Relaxed structures from a DFT study of randomly placed Si atoms on Co sites in CoSi2 (Fm-3m); 2.9 per 100 lattice sites, or 9% of the Co sites

They can include metastable forms, forms that only their symmetry keeps from distorting, and reference structures, such as a clean host or a free molecule. Many lattices were held, and may come from another functional. Learned potentials proposed many of the starting structures, and made any amorphous part.

A periodic cell (63 Co and 144 Si atoms), relaxed in PBEsol with the lattice free:
207
Lattice="5.3629 -8.0318 8.0136 -10.6817 -8.003 -2.672 8.0348 -8.0361 -10.6827" pbc="T T T"
Si -1.426 -14.62 -12.027
Co -2.657 -13.366 -10.657
Co 2.679 -13.389 -10.686
Co 5.359 -10.719 -10.672
Si -0.007 -16.049 -10.64
Si -4.026 -14.708 -9.327
Si 3.994 -14.624 -9.283
Si -1.327 -11.99 -9.321
Si 1.342 -11.99 -9.327
Si 4.018 -12.003 -9.303
Si 6.703 -12.02 -9.315
Si 4.006 -9.352 -9.334
Si 6.666 -9.369 -9.322
Si -1.433 -17.476 -9.227
Si 1.423 -17.435 -9.248
Si -1.43 -14.6 -9.226
Si 1.4 -14.609 -9.239
Co 0.024 -18.713 -8.012
Co -2.647 -16.044 -8.003
Co 2.711 -16.029 -8.013
Co -5.329 -13.37 -8.013
Co 0.013 -13.366 -8.012
Co 5.372 -13.386 -8
Co -2.657 -10.682 -8.004
Co 2.685 -10.692 -7.999
Co 8.039 -10.703 -7.998
Co 5.347 -8.032 -8.012
Si 3.955 -17.423 -6.715
Si -3.993 -14.694 -6.679
Si 3.954 -14.613 -6.709
Si 6.781 -14.637 -6.718
Si -6.654 -12.053 -6.698
Si 9.345 -12.078 -6.669
Si -3.981 -12.038 -6.686
Si -1.326 -12.021 -6.674
Si 1.358 -12.032 -6.662
Si 4.019 -11.997 -6.66
Si 6.696 -12.014 -6.651
Si -3.963 -9.352 -6.697
Si -1.3 -9.365 -6.678
Si 1.352 -9.35 -6.675
Si 4.019 -9.362 -6.663
Si 6.654 -9.357 -6.667
Si 4.012 -6.685 -6.679
Si 4.111 -19.974 -6.585
Si 1.261 -19.949 -6.57
Si -1.327 -17.37 -6.633
Si 1.329 -17.344 -6.637
Si -1.325 -14.699 -6.637
Si 1.322 -14.687 -6.634
Co -5.324 -10.693 -5.36
Co 0.032 -10.707 -5.353
Co 2.706 -18.711 -5.336
Co 0.02 -16.036 -5.334
Si 5.371 -16.048 -5.305
Co -2.657 -13.36 -5.345
Co 2.706 -13.381 -5.328
Co 8.029 -13.395 -5.329
Co 5.363 -10.704 -5.333
Co -2.65 -8.018 -5.341
Co 2.692 -8.023 -5.342
Si -3.957 -9.392 -4.05
Si -1.301 -9.396 -4.053
Si -4.048 -6.777 -4.121
Si -1.216 -6.783 -4.121
Si 1.359 -20.052 -3.956
Si 4.022 -20.052 -3.959
Si 6.678 -20.055 -3.994
Si -1.312 -17.386 -3.997
Si 1.322 -17.372 -3.99
Si 9.411 -17.363 -3.987
Si -3.979 -14.712 -4.026
Si -1.322 -14.697 -4.016
Si 1.332 -14.705 -3.989
Si 9.379 -14.708 -3.995
Si -6.645 -12.063 -4.026
Si -3.982 -12.042 -4.031
Si -1.301 -12.045 -4.02
Si 1.358 -12.032 -4.009
Si 4.034 -12.012 -3.992
Si 6.69 -12.01 -3.995
Si 9.341 -12.048 -3.988
Si -6.572 -9.461 -3.973
Si 1.377 -9.379 -4.019
Si 4.026 -9.357 -4.016
Si 6.698 -9.375 -3.992
Si 1.391 -6.692 -4.025
Si 4.04 -6.71 -4.007
Si 1.385 -4.053 -4.015
Si 3.938 -17.459 -3.893
Si 6.807 -17.467 -3.901
Si 11.958 -14.802 -3.9
Si 3.933 -14.612 -3.896
Si 6.793 -14.62 -3.888
Co 0.03 -18.722 -2.663
Co 5.375 -18.712 -2.672
Co -2.646 -16.04 -2.687
Co 2.697 -16.048 -2.669
Co 8.043 -16.049 -2.667
Co -5.315 -13.37 -2.689
Co 0.021 -13.368 -2.675
Co 5.371 -13.386 -2.669
Co 10.726 -13.379 -2.666
Co -8.008 -10.671 -2.684
Co -2.647 -10.694 -2.681
Co 2.701 -10.694 -2.677
Co 8.036 -10.713 -2.66
Co -10.672 -8.002 -2.665
Co -5.356 -8.014 -2.672
Co 0.029 -8.028 -2.69
Co 5.368 -8.039 -2.682
Co 2.7 -5.36 -2.68
Si -2.657 -5.333 -2.689
Si -1.202 -9.474 -1.454
Si -1.31 -17.378 -1.378
Si -3.977 -14.713 -1.406
Si -1.303 -14.717 -1.378
Si 1.36 -14.701 -1.352
Si -6.653 -12.059 -1.38
Si -3.981 -12.061 -1.377
Si -1.303 -12.061 -1.358
Si 1.372 -12.038 -1.351
Si 4.033 -12.032 -1.351
Si -4.043 -9.458 -1.443
Si -9.434 -9.44 -1.387
Si -6.637 -9.433 -1.383
Si 1.403 -9.369 -1.351
Si 6.698 -9.37 -1.351
Si -1.121 -6.685 -1.372
Si 4.044 -6.708 -1.356
Si -6.675 -6.609 -1.377
Si 1.38 -4.053 -1.354
Si 1.357 -20.047 -1.318
Si 1.371 -17.39 -1.33
Si 4.037 -17.374 -1.3
Si 6.71 -17.378 -1.291
Si 4.042 -14.716 -1.307
Si 6.707 -14.707 -1.301
Si 9.374 -14.714 -1.315
Si 12.013 -14.718 -1.289
Si 6.71 -12.049 -1.327
Si 9.366 -12.04 -1.325
Si 4.05 -9.378 -1.343
Si -4.143 -6.676 -1.339
Si 1.43 -6.71 -1.343
Si 1.25 -1.442 -1.289
Si -4.089 -3.904 -1.243
Si -1.246 -3.918 -1.236
Co 0.028 -16.044 -0.009
Co 5.379 -16.044 0.006
Co -2.645 -13.366 0.01
Co 2.701 -13.371 -0.015
Co 8.047 -13.376 0.012
Co -5.326 -10.674 0.012
Co 0.021 -10.687 -0.012
Co 5.373 -10.71 -0.012
Si -2.639 -8.025 -0.029
Co 2.708 -8.04 0.001
Co 0.013 -5.358 -0.008
Si -1.186 -17.496 1.217
Si -3.985 -14.705 1.166
Si -1.195 -14.631 1.226
Si -6.776 -11.947 1.246
Si -3.892 -11.95 1.243
Si 1.406 -14.716 1.298
Si 4.041 -14.708 1.3
Si 6.724 -14.723 1.341
Si 9.387 -12.057 1.344
Si -1.278 -12.027 1.328
Si 1.378 -12.04 1.289
Si 4.046 -12.048 1.296
Si 6.705 -12.045 1.322
Si 1.392 -9.366 1.326
Si 4.041 -9.381 1.314
Si 6.714 -9.383 1.289
Si 1.385 -6.703 1.323
Si 4.041 -6.705 1.294
Si 1.346 -4.04 1.342
Si -4.039 -9.388 1.395
Si -1.215 -9.441 1.383
Si -1.241 -6.589 1.409
Si -2.625 -16.081 2.636
Co 0.029 -13.382 2.676
Co 5.371 -13.384 2.671
Si -5.348 -13.337 2.668
Co -2.654 -10.671 2.681
Co 2.695 -10.715 2.667
Co 8.042 -10.704 2.668
Co -0.005 -8.017 2.669
Co 5.37 -8.036 2.674
Co 2.696 -5.356 2.666
Si 4.127 -11.964 3.891
Si 1.278 -11.939 3.914
Si 6.608 -9.496 3.895
Si 3.932 -6.779 3.902
Si -1.258 -14.634 4.05
Si -1.311 -12.029 4.008
Si -1.235 -9.416 3.971
Si 4.004 -9.374 4
Si 1.382 -9.336 4.002
Si 1.347 -6.681 4.014
Si -3.99 -14.724 4.111
Co -2.68 -13.38 5.337
Co 5.355 -10.722 5.336
Co 2.703 -8.011 5.344
Co 0.027 -10.689 5.351
Si 3.998 -9.371 6.681

A periodic cell (63 Co and 144 Si atoms), relaxed in PBEsol with the lattice free:
207
Lattice="8.0218 8.0181 -5.3515 -10.6839 8.0085 -2.6723 -0.0022 8.0024 13.352" pbc="T T T"
Co -2.664 16.017 -8.013
Si -1.261 14.779 -6.779
Co 0 10.688 -5.352
Si -2.64 13.362 -5.351
Si 6.586 6.78 -4.117
Si -3.91 9.36 -4.058
Si 3.979 6.719 -4.044
Si -1.3 9.313 -4.005
Si 1.348 9.356 -3.97
Si 4.008 9.377 -3.99
Si 6.683 9.394 -4.006
Si -3.999 11.904 -3.986
Si -6.771 11.987 -4.049
Si 1.376 12.023 -3.977
Si 4.026 12.023 -3.97
Si 1.378 14.687 -3.971
Si -3.998 14.878 -4.019
Si -1.223 11.931 -3.906
Si -1.21 14.787 -3.906
Co 2.678 5.349 -2.678
Co -0.004 8.009 -2.673
Co 5.344 8.021 -2.676
Co -7.999 10.699 -2.65
Co -2.679 10.676 -2.67
Co 2.679 10.697 -2.668
Si -5.349 13.386 -2.656
Co 0.004 13.352 -2.67
Co -2.657 16.025 -2.689
Si -5.334 8.01 -2.639
Si 3.899 6.792 -1.431
Si -3.999 17.399 -1.356
Si -1.315 4.008 -1.325
Si 1.309 4.023 -1.3
Si -1.309 6.677 -1.329
Si 1.304 6.683 -1.325
Si -1.296 9.34 -1.315
Si -9.385 9.382 -1.316
Si 1.343 9.358 -1.339
Si 4.005 9.396 -1.328
Si 6.681 9.426 -1.34
Si -1.293 12.019 -1.299
Si 1.349 12.02 -1.315
Si 4.018 12.041 -1.336
Si -1.295 14.692 -1.303
Si 1.355 14.697 -1.335
Si -1.314 17.366 -1.347
Si -3.923 4.044 -1.247
Si -6.728 6.606 -1.228
Si -3.901 6.606 -1.227
Si -6.766 9.418 -1.227
Si -3.91 9.41 -1.221
Si -6.765 11.985 -1.227
Si -3.921 11.976 -1.233
Si -3.887 14.789 -1.245
Co -2.67 2.668 -0.001
Co -5.327 5.333 -0.004
Co -0.004 5.345 0.007
Co -8.015 7.999 -0.004
Co -2.671 8.012 0.004
Co 2.674 8.011 -0.01
Co -5.342 10.693 -0.007
Co 0.013 10.679 0.001
Co 5.345 10.702 -0.005
Co -2.665 13.356 -0.006
Co 2.673 13.365 -0.01
Co -5.334 16.01 -0.039
Co 0.008 16.024 -0.005
Co -2.659 18.691 -0.02
Si -1.34 4.026 1.345
Si 1.303 6.691 1.329
Si 1.328 9.346 1.329
Si -9.351 9.388 1.34
Si -1.323 9.351 1.337
Si 4.011 9.387 1.302
Si -9.353 12.025 1.338
Si -1.324 12.008 1.345
Si 1.346 12.021 1.314
Si 4.002 12.031 1.318
Si 6.692 12.031 1.311
Si -6.666 14.691 1.32
Si -4.006 14.685 1.33
Si -1.316 14.686 1.328
Si 1.336 14.678 1.327
Si 4.018 14.684 1.308
Si -1.33 17.35 1.315
Si 1.35 17.341 1.288
Si -3.991 17.352 1.272
Si -1.334 20.011 1.304
Si 1.298 4.031 1.358
Si -3.991 6.68 1.378
Si -1.341 6.677 1.353
Si 3.894 6.78 1.422
Si -6.67 9.349 1.375
Si -4.002 9.348 1.38
Si -6.686 12.022 1.372
Si -3.99 12.018 1.367
Co 2.672 10.682 2.644
Co 5.351 13.353 2.649
Co -2.673 21.363 2.642
Co -0.011 2.689 2.677
Co -2.675 5.345 2.682
Co 2.668 5.361 2.675
Co -5.34 8.011 2.673
Co -0.004 8.012 2.667
Co -8.015 10.679 2.669
Co -2.66 10.676 2.673
Co 0.008 13.344 2.654
Co -5.338 13.357 2.679
Co -2.673 16.019 2.667
Co 2.681 16.012 2.66
Co 0.016 18.68 2.657
Si -6.672 17.353 3.809
Si 4.004 9.343 3.925
Si 4.014 12.013 3.937
Si -6.783 14.567 3.903
Si -3.889 14.574 3.899
Si 1.261 17.248 3.89
Si -3.904 17.438 3.882
Si -1.352 20.019 3.947
Si -3.985 20.051 3.946
Si -1.347 4.026 4.016
Si -4.01 6.675 4.021
Si -1.334 6.679 3.997
Si 1.313 6.679 4.006
Si -6.684 9.333 4.013
Si -3.996 9.334 3.999
Si -1.342 9.334 4.003
Si 1.334 9.35 3.953
Si -9.361 12.003 3.998
Si -6.675 11.974 3.998
Si -4.004 11.973 4.003
Si -1.318 12.003 3.982
Si 1.333 12.001 3.96
Si 6.684 12.02 3.964
Si 1.351 14.646 3.982
Si -1.297 14.671 3.989
Si 4.009 14.651 3.983
Si 6.672 14.686 3.974
Si -1.321 17.34 3.983
Co -0.003 5.34 5.334
Co -2.669 8.001 5.333
Co 2.671 8.013 5.337
Co -5.339 10.666 5.332
Co 0.005 10.672 5.341
Co 5.346 10.672 5.315
Co -8.015 13.343 5.328
Co -2.658 13.339 5.324
Co 2.68 13.326 5.333
Si -5.327 15.985 5.309
Co 0.02 16.02 5.328
Co 5.334 16.031 5.323
Co -2.678 18.688 5.325
Si 2.678 18.668 5.321
Co 0.024 21.348 5.339
Si 1.223 9.244 6.57
Si -4.018 9.316 6.639
Si -6.685 11.966 6.633
Si -4.007 11.972 6.634
Si 1.245 12.093 6.562
Si 4.097 12.101 6.56
Si 3.998 14.692 6.649
Si 6.677 14.693 6.623
Si -1.261 19.927 6.57
Si -4.057 19.977 6.562
Si 1.3 6.64 6.663
Si -1.347 6.667 6.669
Si -1.366 9.333 6.661
Si -1.355 11.992 6.671
Si -9.38 14.647 6.655
Si -6.764 14.574 6.714
Si -3.913 14.565 6.713
Si -1.293 14.659 6.656
Si 1.349 14.675 6.662
Si -1.328 17.313 6.656
Si -3.915 17.391 6.709
Si -6.67 17.339 6.791
Si 1.252 17.267 6.755
Si 4.105 17.275 6.755
Si 1.305 20.062 6.758
Co 0.008 8.01 8.006
Co -2.686 10.663 8.009
Si 2.654 10.68 7.995
Co -5.347 13.348 8.014
Co 0.022 13.327 8.007
Co 5.339 13.343 8
Co -7.996 16.02 8.013
Co -2.679 15.992 7.995
Co 2.669 16.043 7.99
Co -5.333 18.686 8.014
Si -3.926 9.233 9.24
Si -1.341 9.338 9.339
Si -6.757 12.042 9.254
Si -3.934 12.047 9.258
Si -1.337 11.996 9.341
Si -6.752 14.616 9.299
Si -3.93 14.613 9.296
Si -9.383 14.668 9.317
Si -1.303 14.661 9.35
Si 1.335 14.716 9.336
Si -6.762 17.407 9.34
Si 1.233 9.249 9.428
Si 1.245 12.101 9.44
Si 4.055 12.113 9.393
Co 0.009 10.673 10.681
Co -2.695 13.333 10.682
Si -1.323 9.343 12.011
Si 1.308 9.347 12.055

A periodic cell (63 Co and 144 Si atoms), relaxed in PBEsol with the lattice free:
207
Lattice="10.7031 -2.6683 7.993 2.6806 13.3891 0.0095 -5.3503 2.6852 13.3258" pbc="T T T"
Si 1.232 1.467 1.241
Si 1.337 4.059 1.322
Si 1.332 6.696 1.33
Si 3.928 11.965 1.264
Si 1.348 9.356 1.358
Si 2.622 0.064 2.671
Co -0.02 2.706 2.653
Co 2.678 5.363 2.655
Co 2.69 10.719 2.679
Si -1.373 1.356 3.964
Si 1.221 1.474 4.05
Si 1.33 4.059 3.962
Si 4.012 4.055 3.996
Si 1.34 6.692 4.004
Si 3.998 6.693 3.969
Si 6.657 6.667 3.969
Si 3.983 9.335 3.971
Si 6.591 9.27 4.016
Si 1.329 9.369 4.009
Si 1.308 12.051 4.005
Si 4.103 1.453 4.083
Si 3.917 11.968 4.083
Si 6.679 12.073 4.105
Co 5.349 -0.012 5.323
Co 2.668 2.678 5.328
Co 0.001 5.354 5.344
Co 5.351 5.372 5.344
Co 2.68 8.032 5.345
Co 8.033 8.052 5.339
Co -0.007 10.711 5.328
Co 5.372 10.71 5.34
Co 2.687 13.408 5.324
Si 6.797 -1.229 6.613
Si -1.414 1.263 6.571
Si 1.418 1.271 6.598
Si -1.431 4.118 6.57
Si 1.426 4.114 6.568
Si 3.903 6.59 6.571
Si 6.782 6.592 6.588
Si 3.908 9.447 6.585
Si 6.697 9.373 6.571
Si 4.044 1.375 6.694
Si 6.706 1.379 6.666
Si 9.381 1.356 6.66
Si 4.044 4.002 6.666
Si 6.707 4.003 6.673
Si 9.373 4.021 6.66
Si -1.346 6.722 6.662
Si 1.299 6.725 6.671
Si 9.412 6.668 6.701
Si 9.471 9.293 6.657
Si 1.3 9.369 6.666
Si 1.332 12.026 6.652
Si 3.988 12.062 6.694
Si 6.611 12.156 6.651
Co 2.667 0.022 8.004
Co 8.033 0.015 7.995
Si 0.006 2.7 7.982
Co 5.36 2.686 8.002
Co 10.694 2.7 7.99
Co 2.666 5.345 7.997
Co 8.039 5.371 8.001
Co -0.013 8.037 8.005
Si 5.315 7.99 7.992
Co 10.715 8.037 8.02
Co 2.678 10.708 7.991
Si 8.066 10.752 8.019
Co 0.026 13.397 7.992
Si 9.366 -1.328 9.325
Si 4.043 1.381 9.343
Si 6.704 1.377 9.341
Si 9.36 1.376 9.318
Si 4.048 4.005 9.341
Si 6.699 4.009 9.336
Si 9.379 4.024 9.343
Si -1.351 6.721 9.332
Si 1.307 6.722 9.332
Si 1.303 9.375 9.329
Si 12.052 9.39 9.344
Si 1.337 12.027 9.331
Si -1.303 12.052 9.332
Si 3.983 12.061 9.323
Si 6.787 -1.213 9.425
Si -1.413 1.27 9.384
Si 1.416 1.288 9.411
Si -1.417 4.112 9.397
Si 1.421 4.107 9.418
Si 3.902 6.594 9.422
Si 6.79 6.597 9.418
Si 9.403 6.661 9.352
Si 9.47 9.282 9.433
Si -1.334 9.365 9.353
Si 3.914 9.455 9.403
Si 6.611 12.172 9.425
Si 6.686 9.354 9.463
Co -2.661 2.687 10.635
Co 5.367 10.71 10.634
Co 2.676 13.412 10.648
Co 5.352 0.002 10.667
Co 2.665 2.688 10.666
Co 8.033 2.695 10.664
Co -0.001 5.344 10.652
Co 5.356 5.39 10.657
Co 10.721 5.355 10.681
Co -2.674 8.028 10.674
Co 2.692 8.043 10.652
Co 8.025 8.042 10.653
Co 0.006 10.718 10.673
Co 10.684 10.723 10.662
Si 4.017 12.061 11.945
Si -1.334 1.353 11.964
Si 1.33 1.354 11.995
Si 4.018 1.358 11.997
Si 6.695 1.359 11.992
Si 9.36 1.365 11.976
Si -3.993 4.031 11.964
Si -1.34 4.028 11.991
Si 1.341 4.032 12.027
Si 4.017 4.039 11.993
Si 6.696 4.032 11.99
Si 9.365 4.027 11.999
Si -1.334 6.695 11.989
Si 1.34 6.698 11.984
Si 4.021 6.705 12.035
Si 6.687 6.705 12.034
Si 9.367 6.692 12.003
Si -1.345 9.376 11.993
Si 1.335 9.368 11.988
Si 4.022 9.373 11.994
Si 6.692 9.377 12.026
Si 9.352 9.383 12.033
Si -1.338 12.044 11.997
Si 1.339 12.057 11.963
Si 6.691 12.054 12.009
Si 9.36 12.058 12.045
Si -1.322 14.74 11.964
Co 8.03 0.014 13.338
Co -5.325 2.687 13.332
Co 5.352 2.696 13.306
Co -2.671 5.359 13.34
Co 2.681 5.37 13.331
Co 8.026 5.366 13.324
Co 0.005 8.025 13.306
Co -2.684 10.714 13.326
Co 2.689 10.722 13.331
Co 0.005 13.401 13.341
Co 5.35 13.392 13.349
Co -0.012 2.687 13.357
Co 5.356 8.055 13.359
Co 8.011 10.719 13.365
Si 4.044 12.024 14.517
Si 1.305 14.761 14.531
Si 1.449 1.46 14.582
Si 6.692 4.023 14.649
Si -1.245 4.145 14.591
Si 1.308 9.341 14.64
Si 3.923 9.276 14.591
Si 6.802 9.262 14.605
Si -1.346 9.363 14.629
Si 1.239 11.948 14.565
Si -1.374 12.026 14.649
Si 6.784 12.151 14.607
Si 4.044 1.388 14.652
Si 6.667 1.36 14.651
Si 4.036 4.036 14.652
Si 1.37 4.068 14.67
Si -1.335 6.735 14.655
Si 1.341 6.701 14.657
Si 4.016 6.673 14.677
Si 6.702 6.668 14.677
Si 9.364 6.698 14.652
Si 9.398 9.373 14.676
Si 9.368 12.07 14.676
Co 5.34 0.021 15.998
Co 2.688 2.7 15.991
Co 8.031 2.683 15.985
Co 0.004 5.374 16.012
Co 5.367 5.353 15.993
Co 2.673 8.045 15.997
Co 8.056 8.027 16.002
Co -0.005 10.709 15.972
Si 5.403 10.663 16.01
Si 2.685 13.391 15.979
Si 4.047 1.393 17.332
Si 6.672 1.367 17.317
Si 4.031 4.04 17.334
Si 6.701 4.023 17.329
Si 1.381 4.063 17.329
Si 1.344 6.709 17.338
Si 4.029 6.672 17.322
Si 6.697 6.67 17.33
Si 9.378 12.06 17.318
Si 1.44 1.447 17.364
Si 3.927 9.27 17.412
Si 6.816 9.264 17.42
Si 4.048 12.045 17.442
Si 6.792 12.151 17.416
Co 5.36 8.052 18.644
Co 5.363 2.7 18.663
Co 2.687 5.374 18.66
Co 8.03 10.727 18.651
Co 5.349 13.398 18.672
Si 4.056 1.366 19.992
Si 6.69 4.04 19.995
Si 6.695 6.703 19.987
Si 6.699 9.379 20.013
Si 6.731 12.058 20.033
